Relaxed structures: P6/mmm LaCu2(10-11) on P63/mmc Tl(10-11)

3 cells of LaCu2(10-11) on 3 of Tl(10-11), with [01-1-1] along [1-10-1]; the film is strained by −1.8% and −1.8% in the plane and +2.9% along its normal. The learned potential PET-MAD placed the film on the substrate, for up to three pairs of terminations. DFT then relaxed up to 6 Å on each side of the interface, with the rest of the substrate held and the rest of the film rigid, and the same atoms of each slab alone.

The interface (30 Cu, 15 La and 30 Tl atoms), relaxed in r2SCAN+rVV10:
75
Lattice="-5.2483 -6.3083 0 5.2483 -6.3083 0 0 0 38.4" pbc="T T F"
Tl 0.016 -11.264 7.022
Tl -1.733 -4.956 7.022
Tl 1.766 -4.956 7.022
Tl -3.487 -7.955 7.4
Tl 0.012 -7.955 7.4
Tl 3.511 -7.955 7.4
Tl -1.735 -9.896 9.704
Tl 1.764 -9.896 9.704
Tl 0.015 -3.588 9.704
Tl -1.752 -6.511 10.093
Tl 1.747 -6.511 10.093
Tl -0.002 -0.202 10.093
Tl 0 -8.491 12.306
Tl -1.749 -2.183 12.306
Tl 1.749 -2.183 12.306
Tl -3.499 -5.095 12.749
Tl 0 -5.095 12.749
Tl 3.499 -5.095 12.749
Tl -1.753 -7.144 14.744
Tl -0.121 -0.83 14.88
Tl 1.667 -7.188 15.223
Tl -0.12 -10.097 15.398
Tl -1.625 -3.824 15.478
Tl 1.713 -3.739 15.542
Tl -3.517 -5.819 17.211
Tl 3.559 -5.625 17.609
Tl -1.707 -8.297 17.73
Tl 1.586 -9.17 18.031
Tl 0.037 -2.158 17.966
Tl 0.421 -5.665 18.068
Cu 0.119 -12.073 19.674
Cu 0.013 -7.895 19.905
Cu -0.018 -3.706 20.102
La -2.16 -5.795 20.363
La 3.095 -3.738 20.511
La 3.117 -7.767 20.559
Cu 0.936 -10.007 20.791
Cu 0.91 -1.534 20.785
Cu 0.848 -5.81 20.945
Cu -2.687 -7.872 22.644
Cu -2.647 -3.681 22.64
Cu 2.52 -5.771 22.772
La 0.386 -12.07 23.092
La 0.357 -7.921 23.131
La 0.364 -3.65 23.166
Cu -1.816 -5.786 23.622
Cu -1.839 -9.972 23.663
Cu 3.414 -7.877 23.677
Cu -0.068 -9.986 25.427
Cu -0.068 -5.78 25.427
Cu -0.068 -1.575 25.427
La -2.266 -7.882 25.896
La 2.983 -5.78 25.896
La -2.266 -3.677 25.896
Cu 0.781 -7.884 26.363
Cu -4.467 -5.781 26.363
Cu 0.781 -3.678 26.363
Cu 2.398 -7.883 28.282
Cu -2.85 -5.78 28.282
Cu 2.398 -3.678 28.282
La 0.207 -9.991 28.476
La 0.207 -5.786 28.476
La 0.207 -1.58 28.476
Cu -2.043 -7.883 29.333
Cu 3.205 -5.78 29.333
Cu -2.043 -3.678 29.333
Cu 0.093 -12.088 30.714
Cu 0.093 -7.882 30.714
Cu 0.093 -3.677 30.714
Cu 1.156 -9.986 31.213
Cu 1.156 -5.781 31.213
Cu 1.156 -1.575 31.213
La -2.037 -9.985 31.415
La 3.211 -7.882 31.415
La -2.037 -5.78 31.415

The strained slab of P6/mmm LaCu2(10-11) alone (30 Cu and 15 La atoms), relaxed in r2SCAN+rVV10:
45
Lattice="-5.2483 -6.3083 0 5.2483 -6.3083 0 0 0 25.6" pbc="T T F"
La 2.815 -7.894 7.261
La -2.432 -5.782 7.266
La 2.813 -3.678 7.256
Cu -0.38 -7.888 7.448
Cu -0.375 -3.682 7.442
Cu -0.392 -12.093 7.464
Cu 0.691 -9.992 7.932
Cu 0.699 -5.786 7.921
Cu 0.695 -1.577 7.926
Cu 2.815 -5.783 9.348
Cu -2.437 -7.887 9.355
Cu -2.44 -3.68 9.361
La 0.564 -7.886 10.197
La -4.679 -5.786 10.203
La 0.563 -3.682 10.194
Cu -1.638 -9.99 10.392
Cu 3.608 -7.884 10.397
Cu -1.641 -5.784 10.399
Cu -0.019 -9.986 12.329
Cu -0.019 -5.781 12.329
Cu -0.019 -1.575 12.329
La -2.217 -7.883 12.798
La 3.032 -5.781 12.798
La -2.217 -3.678 12.798
Cu 0.83 -7.885 13.265
Cu -4.418 -5.782 13.265
Cu 0.83 -3.679 13.265
Cu 2.447 -7.884 15.184
Cu -2.801 -5.781 15.184
Cu 2.447 -3.679 15.184
La 0.256 -9.992 15.378
La 0.256 -5.787 15.378
La 0.256 -1.581 15.378
Cu -1.994 -7.884 16.234
Cu 3.254 -5.782 16.234
Cu -1.995 -3.679 16.234
Cu 0.142 -12.089 17.616
Cu 0.142 -7.883 17.616
Cu 0.142 -3.678 17.616
Cu 1.205 -9.987 18.115
Cu 1.205 -5.782 18.115
Cu 1.205 -1.576 18.115
La -1.988 -9.986 18.317
La 3.26 -7.883 18.317
La -1.988 -5.781 18.317
